Relaxed structures: K4Ag3AuZr2S8

A uniaxial stress strained K4Ag3AuZr2S8 along [001]. Positive strain is tensile. Indices refer to the conventional cell of the ordered crystal (C2). The atoms and the rest of the lattice relaxed, so that the only stress is the imposed one.

K4Ag3AuZr2S8 (C2), -0.8% uniaxial strain along [001], relaxed in PBEsol (VASP):
{"group": "C2", "cell": {"a": 11.824, "b": 11.895, "c": 7.062, "beta": 114.08}, "sites": [["Ag", "2a", 0, 0.4987, 0], ["Ag", "4c", 0.2475, 0.75, 0.999], ["Au", "2a", 0, 0.0022, 0], ["K", "2b", 0, 0.1333, 0.5], ["K", "2b", 0, 0.627, 0.5], ["K", "4c", 0.2448, 0.8698, 0.4935], ["S", "4c", 0.0762, 0.8831, 0.779], ["S", "4c", 0.0817, 0.3842, 0.779], ["S", "4c", 0.1862, 0.1177, 0.2196], ["S", "4c", 0.1888, 0.6146, 0.2233], ["Zr", "4c", 0.2476, 0, 0.9984]]}

K4Ag3AuZr2S8 (C2), +0.8% uniaxial strain along [001], relaxed in PBEsol (VASP):
{"group": "C2", "cell": {"a": 11.818, "b": 11.876, "c": 7.176, "beta": 114.95}, "sites": [["Ag", "2a", 0, 0.4979, 0], ["Ag", "4c", 0.2474, 0.7499, 0.9991], ["Au", "2a", 0, 0.0015, 0], ["K", "2b", 0, 0.1329, 0.5], ["K", "2b", 0, 0.6272, 0.5], ["K", "4c", 0.2457, 0.8706, 0.494], ["S", "4c", 0.0743, 0.8833, 0.7796], ["S", "4c", 0.0798, 0.3843, 0.7796], ["S", "4c", 0.1881, 0.1178, 0.2181], ["S", "4c", 0.1906, 0.6145, 0.2217], ["Zr", "4c", 0.2477, 0.9999, 0.9985]]}

K4Ag3AuZr2S8 (C2), +1.6% uniaxial strain along [001], relaxed in PBEsol (VASP):
{"group": "C2", "cell": {"a": 11.821, "b": 11.868, "c": 7.233, "beta": 115.52}, "sites": [["Ag", "2a", 0, 0.4979, 0], ["Ag", "4c", 0.2477, 0.7498, 0.9991], ["Au", "2a", 0, 0.0008, 0], ["K", "2b", 0, 0.1325, 0.5], ["K", "2b", 0, 0.6277, 0.5], ["K", "4c", 0.2469, 0.8712, 0.4947], ["S", "4c", 0.0731, 0.8832, 0.7799], ["S", "4c", 0.0783, 0.3843, 0.7798], ["S", "4c", 0.1894, 0.1176, 0.2175], ["S", "4c", 0.1921, 0.6145, 0.221], ["Zr", "4c", 0.2477, 0.9999, 0.9986]]}

K4Ag3AuZr2S8 (C2), +1.6% uniaxial strain along [001], other dimensions held, relaxed in PBEsol (VASP):
{"group": "C2", "cell": {"a": 11.853, "b": 11.883, "c": 7.233, "beta": 114.74}, "sites": [["Ag", "2a", 0, 0.4981, 0], ["Ag", "4c", 0.2473, 0.7499, 0.9993], ["Au", "2a", 0, 0.0019, 0], ["K", "2b", 0, 0.1325, 0.5], ["K", "2b", 0, 0.6257, 0.5], ["K", "4c", 0.2447, 0.8715, 0.4928], ["S", "4c", 0.075, 0.8834, 0.7815], ["S", "4c", 0.0808, 0.3845, 0.7814], ["S", "4c", 0.1878, 0.1176, 0.2163], ["S", "4c", 0.1905, 0.6142, 0.2204], ["Zr", "4c", 0.2475, 0.9999, 0.9983]]}
